Relaxed surfaces of Ti4NbNi4P4 (I4/m)

Miller indices refer to the conventional cell with roughly a = 9.8 Å, c = 3.5 Å. A slab's termination, or an adsorbate's site, needn't be the most stable one. Unless it was free, the lattice is the bulk crystal's, which may come from another functional.

A (001) slab (6 Nb, 24 Ni, 24 P and 24 Ti atoms), relaxed in r2SCAN:
78
Lattice="9.791 0 0 0 9.791 0 0 0 23.5077" pbc="T T F"
P 2.555 0.613 7.303
P 9.178 2.555 7.303
P 0.613 7.236 7.303
P 7.236 9.178 7.303
Nb 0 0 7.491
Ni 5.658 0.976 7.528
Ni 0.976 4.133 7.528
Ni 8.815 5.658 7.528
Ni 4.133 8.815 7.528
Ti 3.642 2.884 7.551
Ti 6.907 3.642 7.551
Ti 2.884 6.149 7.551
Ti 6.149 6.907 7.551
Ti 7.837 1.231 9.088
Ti 1.231 1.954 9.088
P 5.501 2.398 9.135
P 2.398 4.29 9.135
Nb 4.895 4.895 9.139
P 7.393 5.501 9.135
P 4.29 7.393 9.135
Ti 8.56 7.837 9.088
Ti 1.954 8.56 9.088
Ni 3.795 0.859 9.171
Ni 8.932 3.795 9.171
Ni 0.859 5.996 9.171
Ni 5.996 8.932 9.171
Nb 0 0 10.833
P 2.496 0.593 10.892
Ni 5.704 1.057 10.86
P 9.198 2.496 10.892
Ti 3.657 2.937 10.897
Ti 6.854 3.657 10.897
Ni 1.057 4.087 10.86
Ni 8.734 5.704 10.86
Ti 2.937 6.134 10.897
Ti 6.134 6.854 10.897
P 0.593 7.295 10.892
Ni 4.087 8.734 10.86
P 7.295 9.198 10.892
Ni 3.839 0.808 12.648
Ti 7.832 1.238 12.61
Ti 1.238 1.959 12.61
P 5.489 2.4 12.616
Ni 8.983 3.839 12.648
P 2.4 4.302 12.616
P 7.391 5.489 12.616
Ni 0.808 5.952 12.648
P 4.302 7.391 12.616
Ti 8.553 7.832 12.61
Ti 1.959 8.553 12.61
Ni 5.952 8.983 12.648
Nb 4.895 4.895 12.675
Ni 5.755 1.1 14.337
Ni 1.1 4.036 14.337
Ni 8.691 5.755 14.337
Ni 4.036 8.691 14.337
Nb 0 0 14.368
P 2.498 0.606 14.373
P 9.185 2.498 14.373
Ti 3.664 2.942 14.42
Ti 6.849 3.664 14.42
Ti 2.942 6.127 14.42
Ti 6.127 6.849 14.42
P 0.606 7.293 14.373
P 7.293 9.185 14.373
Ni 3.92 0.762 15.98
Ti 7.779 1.254 15.957
Ti 1.254 2.012 15.957
Ni 9.029 3.92 15.98
Nb 4.895 4.895 16.016
Ni 0.762 5.871 15.98
Ti 8.537 7.779 15.957
Ti 2.012 8.537 15.957
Ni 5.871 9.029 15.98
P 5.509 2.34 16.204
P 2.34 4.282 16.204
P 7.451 5.509 16.204
P 4.282 7.451 16.204

A (231) slab (5 Nb, 20 Ni, 20 P and 20 Ti atoms), relaxed in r2SCAN:
65
Lattice="7.1399 0 0 2.1337 10.934 0 0 0 24.7776" pbc="T T F"
P 4.583 4.281 7.371
Ti 6.597 5.945 7.688
P 6.718 10.295 7.816
Ti 4.1 1.852 7.938
Ni 5.427 8.479 7.922
Ni 3.969 6.318 8.075
Nb 6.729 3.192 8.189
P 1.737 6.795 8.21
Ni 4.45 10.683 8.331
Ti 2.249 4.323 8.496
Ni 2.977 8.645 8.495
P 1.692 1.839 8.589
Ti 6.8 0.231 8.759
P 5.408 6.989 9.578
Ti 7.504 8.548 9.558
Ni 4.218 0.076 9.934
Ti 4.936 4.475 9.944
P 5.44 1.941 10.005
Nb 7.558 5.694 10.24
Ni 3.156 2.376 10.311
Ni 4.779 9.015 10.25
P 2.572 9.456 10.48
Ni 1.626 0.392 10.59
Ti 3.018 6.888 10.556
Ti 7.638 2.847 10.837
P 2.546 4.41 10.968
P 6.33 9.58 11.695
Ti 6.235 0.223 11.799
Ni 5.071 2.7 12.034
P 6.247 4.557 12.148
Ti 5.793 7.124 12.06
Ni 3.529 0.663 12.31
Nb 8.42 8.314 12.389
Ni 4.038 5.031 12.468
P 1.32 1.137 12.63
Ni 2.496 2.994 12.744
Ti 3.907 9.504 12.718
Ti 1.332 5.471 12.978
P 3.371 7.048 13.083
P 5.021 1.283 13.81
Ti 7.069 2.846 13.941
Ni 5.941 5.302 14.188
Ti 6.682 9.739 14.222
P 7.128 7.172 14.298
Nb 0.008 0 14.537
Ni 4.411 3.317 14.467
Ni 4.922 7.612 14.528
Ti 2.631 1.218 14.833
P 2.127 3.753 14.773
Ni 3.349 5.618 14.844
Ti 2.196 8.08 15.22
P 4.292 9.639 15.2
Ti 7.907 5.463 16.018
P 5.875 3.854 16.189
Ti 5.317 1.371 16.282
Ni 6.723 7.983 16.282
Ni 5.25 5.945 16.447
Nb 0.838 2.502 16.589
P 7.963 9.833 16.568
Ni 5.732 10.309 16.703
Ti 3.467 3.842 16.839
Ni 4.273 8.149 16.856
P 2.983 6.332 16.962
Ti 3.103 10.683 17.089
P 2.983 1.413 17.407

A (301) slab (5 Nb, 20 Ni, 20 P and 20 Ti atoms), relaxed in r2SCAN:
65
Lattice="8.6807 0 0 3.159 8.0854 0 0 0 25.8729" pbc="T T F"
P 3.059 2.863 7.559
Ni 4.805 4.236 7.588
P 6.971 1.813 7.708
Ni 6.825 6.045 7.828
Ti 9.31 2.759 8.056
Ti 8.933 7.629 8.096
Nb 11.703 8.033 8.255
P 4.783 6.288 8.38
Ti 2.823 0.478 8.486
Ti 2.51 5.182 8.544
Ni 4.971 2.065 8.633
P 8.702 5.159 8.571
Ni 6.986 3.74 8.899
Ni 2.788 2.849 9.799
P 1.057 1.405 10.012
Ni 4.764 4.572 9.972
P 4.812 0.434 10.157
Ti 7.214 1.383 10.282
Ti 6.865 6.198 10.291
Nb 9.729 6.63 10.528
Ti 9.071 3.828 10.822
Ti 3.921 7.063 10.781
P 2.812 4.793 11.005
Ni 2.873 0.674 11.141
P 6.552 3.766 11.096
Ni 4.875 2.348 11.336
Ni 0.628 1.438 12.158
Ni 2.623 3.069 12.341
P 7.655 0.001 12.375
P 5.89 7.048 12.516
Ti 4.783 4.77 12.704
Ti 8.286 8.024 12.659
Nb 7.628 5.209 12.936
Ti 6.97 2.394 13.213
Ti 10.472 5.648 13.169
P 9.365 3.37 13.357
P 4.441 2.331 13.498
Ni 3.951 7.349 13.532
Ni 2.788 0.895 13.715
Ni 10.38 8.07 14.537
Ni 9.224 1.659 14.732
P 8.703 6.652 14.777
P 3.763 5.625 14.868
Ti 2.654 3.355 15.092
Ti 6.185 6.591 15.051
Nb 5.526 3.788 15.344
Ti 4.883 0.95 15.591
Ti 8.39 4.22 15.582
P 7.285 1.898 15.716
P 2.359 0.928 15.861
Ni 10.491 5.846 15.901
Ni 3.787 7.569 16.074
Ni 8.269 6.678 16.974
Ni 7.125 0.268 17.24
Ti 4.065 5.236 17.329
P 6.553 5.259 17.302
Ti 9.274 1.854 17.387
P 1.792 4.13 17.493
Nb 3.552 2.385 17.618
Ti 6.322 2.789 17.777
Ti 5.945 7.659 17.817
Ni 8.43 4.373 18.044
P 5.125 0.519 18.164
Ni 10.451 6.182 18.285
P 3.515 7.555 18.314

A (110) slab (2 Nb, 8 Ni, 8 P and 8 Ti atoms), relaxed in r2SCAN:
26
Lattice="3.4911 0 0 1.7455 6.9233 0 0 0 28.279" pbc="T T F"
Ni 1.746 4.7 7.673
P 3.491 5.625 8.402
Ti 3.491 0.495 8.569
Ni 3.491 3.279 8.635
P 1.746 2.19 9.256
Ti 1.746 4.668 10.196
Nb 1.746 0.006 10.676
Ti 3.491 2.268 11.193
P 3.491 4.736 12.035
Ni 1.746 3.628 12.803
P 1.746 1.361 12.869
Ti 1.746 6.435 12.939
Ni 3.491 2.129 13.977
Ni 3.491 4.794 14.302
Ti 1.746 0.488 15.34
P 1.746 5.562 15.41
Ni 1.746 3.295 15.476
P 3.491 2.188 16.244
Ti 3.491 4.655 17.086
Nb 1.746 6.917 17.603
Ti 1.746 2.256 18.082
P 1.746 4.733 19.023
Ni 3.491 3.644 19.644
Ti 3.491 6.428 19.71
P 3.491 1.298 19.877
Ni 1.746 2.224 20.606

A (411) slab (6 Nb, 24 Ni, 24 P and 24 Ti atoms), relaxed in r2SCAN:
78
Lattice="8.6807 0 0 3.4157 9.8175 0 0 0 26.5414" pbc="T T F"
P 1.104 2.059 7.373
Ti 7.299 2.352 7.742
Ni 9.484 4.127 8.14
Ti 2.83 0.369 8.161
P 7.24 7.906 8.223
P 4.871 1.942 8.298
Nb 8.606 0.083 8.427
Ni 2.948 2.984 8.419
Ni 9.128 6.711 8.493
Ti 9.19 9.466 8.838
Ni 2.769 5.564 8.888
P 11.017 7.685 9.139
P 7.641 4.168 9.297
Ti 4.876 7.507 9.264
Ti 5.082 4.284 9.509
Ni 7.132 6.212 9.801
Ti 9.435 2.311 9.996
Nb 6.578 1.969 10.319
Ni 7.095 8.712 10.32
P 5.118 9.792 10.272
P 2.702 3.95 10.388
Ni 9.435 5.063 10.399
Ti 3.72 1.623 10.697
Ni 9.395 7.576 10.782
Ti 11.423 9.399 11.161
P 5.539 6.066 11.303
P 8.911 9.661 11.325
Ti 3.002 6.331 11.441
Ni 5.094 8.162 11.836
Ti 7.337 4.287 11.901
P 8.315 1.952 12.225
Ni 1.571 0.894 12.257
Nb 4.465 3.948 12.263
Ni 7.361 6.997 12.321
P 9.304 5.955 12.396
Ti 1.605 3.625 12.665
Ni 7.23 9.545 12.73
Ti 5.919 1.579 13.112
P 3.388 1.836 13.252
P 3.443 8.035 13.29
Ti 9.593 8.292 13.429
Ni 8.282 0.325 13.811
Ti 5.226 6.245 13.877
P 6.208 3.915 14.146
Ni 8.151 2.873 14.22
Nb 2.367 5.923 14.279
P 7.197 7.919 14.316
Ni 5.26 8.977 14.285
Ti 8.175 5.584 14.64
Ni 1.738 1.709 14.706
Ti 3.83 3.54 15.1
P 6.601 0.209 15.217
P 9.973 3.805 15.238
Ti 4.089 0.472 15.38
Ni 6.117 2.294 15.76
Ti 3.111 8.248 15.844
Ni 6.077 4.807 16.142
Ni 8.417 1.158 16.222
P 4.129 5.92 16.153
Nb 8.934 7.901 16.223
P 1.713 0.078 16.269
Ti 6.077 7.56 16.546
Ni 8.38 3.659 16.741
Ti 10.43 5.586 17.032
P 7.871 5.702 17.244
Ti 1.955 2.363 17.277
P 4.495 2.186 17.402
Ti 6.322 0.405 17.704
Ni 4.062 4.307 17.653
Ni 6.384 3.159 18.048
Ni 3.883 6.886 18.122
Nb 6.906 9.787 18.114
P 10.641 7.928 18.243
P 8.272 1.964 18.319
Ni 6.028 5.744 18.401
Ti 4.001 9.502 18.381
Ti 8.213 7.519 18.8
P 5.727 7.811 19.168

A (321) slab (5 Nb, 20 Ni, 20 P and 20 Ti atoms), relaxed in r2SCAN with the first 23 atoms held:
65
Lattice="7.1399 0 0 -2.1337 10.934 0 0 0 24.8349" pbc="T T F"
Ni -0.07 9.035 10.533
Ni 2.761 0.584 10.618
Ti 3.662 3.186 10.64
Ti 0.917 4.674 10.57
Ni 1.818 7.276 10.592
Ni 2.515 9.759 10.677
P 1.265 2.174 10.922
Ti 4.523 7.891 10.917
P 4.971 0.98 11.015
Nb 5.433 5.24 11.677
P -1.245 9.501 12.339
Ti 6.343 2.589 12.436
P 2.461 8.306 12.432
Ni 1.211 0.721 12.677
Ti 0.064 7.295 12.714
Ni 0.965 9.896 12.735
Ni 3.796 1.445 12.82
Ni 1.908 3.204 12.762
Ti 2.809 5.806 12.783
P 0.412 4.795 13.065
Ti 3.67 10.511 13.061
P 4.117 3.6 13.158
Nb 4.579 7.86 13.82
Nb 7.091 0.189 7.585
P 0.513 4.28 8.049
P 4.137 3.016 8.095
Ni 0.782 6.454 8.429
Ti -1.176 8.327 8.367
Ni 2.704 4.663 8.456
Ti 4.474 0.596 8.636
Ti 1.807 2.147 8.554
Ni 3.404 7.164 8.596
Ni 1.456 8.871 8.6
P 0.004 10.549 8.584
P 3.675 9.327 8.693
Ti 5.368 5.236 8.795
Nb 6.283 2.623 9.455
P -0.385 6.86 10.221
Ti -2.08 10.897 10.221
P 3.311 5.683 10.278
P 0 1.191 14.467
P 3.766 0.007 14.558
Ti 5.507 5.205 14.602
Ni 0.315 3.37 14.835
Ti -0.792 9.936 14.81
Ni 2.253 1.635 14.876
Ni 2.945 4.07 14.942
Ni 1.079 5.812 14.893
Ti 1.943 8.439 14.901
P -0.43 7.415 15.211
P 3.261 6.245 15.27
Ti 4.929 2.217 15.354
Nb 3.757 10.413 15.976
Ti 4.66 7.845 16.684
Ti 0.54 1.611 16.833
P 6.333 3.781 16.783
Ti 3.192 0.025 16.924
P 2.868 2.547 16.874
Ni 1.425 4.239 16.907
Ni -0.507 5.945 16.894
Ni 0.184 8.468 17.009
Ti 4.02 4.775 17.125
Ni 2.103 6.653 17.067
P 2.378 8.841 17.425
P -1.258 10.114 17.35

A (100) slab (3 Nb, 12 Ni, 12 P and 12 Ti atoms), relaxed in r2SCAN:
39
Lattice="3.4911 0 0 0 9.791 0 0 0 29.5799" pbc="T T F"
P 0 0.629 7.4
Ti 1.746 8.709 8.021
Ti 1.746 2.038 8.633
Ni 0 4.149 8.981
Ni 1.746 5.975 9.17
P 0 7.271 9.171
Nb 0 0.022 9.908
P 0 2.519 10.473
Ni 1.746 3.865 10.705
Ni 0 5.714 10.956
Ti 1.746 7.813 11.119
Ti 1.746 1.258 11.844
P 1.746 5.489 12.299
P 0 9.189 12.388
Ti 0 3.641 12.837
Ti 0 6.856 13.542
Ni 1.746 8.969 13.719
Ni 0 1.055 13.973
P 1.746 2.388 14.202
Nb 1.746 4.895 14.79
P 1.746 7.403 15.377
Ni 0 8.736 15.607
Ni 1.746 0.822 15.861
Ti 0 2.935 16.038
Ti 0 6.15 16.743
P 0 0.602 17.192
P 1.746 4.302 17.281
Ti 1.746 8.533 17.736
Ti 1.746 1.978 18.461
Ni 0 4.077 18.624
Ni 1.746 5.926 18.875
P 0 7.272 19.107
Nb 0 9.769 19.672
P 0 2.52 20.409
Ni 1.746 3.816 20.41
Ni 0 5.642 20.598
Ti 1.746 7.753 20.947
Ti 1.746 1.082 21.559
P 0 9.162 22.18

A (121) slab (4 Nb, 16 Ni, 16 P and 16 Ti atoms), relaxed in r2SCAN with the first 21 atoms held:
52
Lattice="7.1399 0 0 1.2802 8.5857 0 0 0 25.8693" pbc="T T F"
Ni 3.344 5.346 10.851
Ni 4.895 7.395 11.096
Ti 5.369 0.927 11.227
P 5.875 3.412 11.478
Ti 2.19 7.687 11.727
Nb 0.853 2.002 11.85
Ti 0.797 4.903 11.973
P 2.972 0.592 12.222
Ti 3.478 3.077 12.473
Ni 5.232 5.195 12.604
Ni 6.783 7.243 12.849
P 3.023 5.57 13.02
P 6.678 0.436 13.41
Ni 4.198 7.348 13.58
Ni 4.468 0.811 13.826
Ti 6.223 2.929 13.956
P 6.728 5.414 14.208
Ti 1.763 1.103 14.457
Nb 1.707 4.004 14.58
Ti 1.651 6.905 14.702
P 3.826 2.594 14.951
Ni 5.014 3.33 7.655
P 6.321 5.085 7.907
Ni 2.55 3.446 8.265
Ni 4.066 5.36 8.524
P 5.021 1.347 8.605
Ti 5.82 7.455 8.655
Ti 1.359 5.679 9.062
Nb 0.036 0.101 9.202
Ti 7.055 2.953 9.267
P 3.404 7.269 9.317
Ti 2.657 1.121 9.794
Ni 4.352 3.155 9.929
Ni 5.931 5.242 10.153
P 2.135 3.578 10.331
P 7.152 7.038 10.683
Ti 4.342 5.072 15.178
Ni 6.129 7.233 15.346
Ni 6.386 0.676 15.596
P 3.844 7.53 15.709
Ni 3.73 0.764 16.226
P 0.413 2.447 16.301
Ni 5.348 2.831 16.583
Ti 7.031 4.909 16.613
Ti 2.712 3.034 17.126
Nb 2.548 5.902 17.204
P 7.592 7.304 17.16
Ti 1.222 0.236 17.294
P 4.697 4.655 17.713
Ti 5.156 7.12 17.741
Ni 5.508 0.606 17.842
P 3.327 0.873 18.445
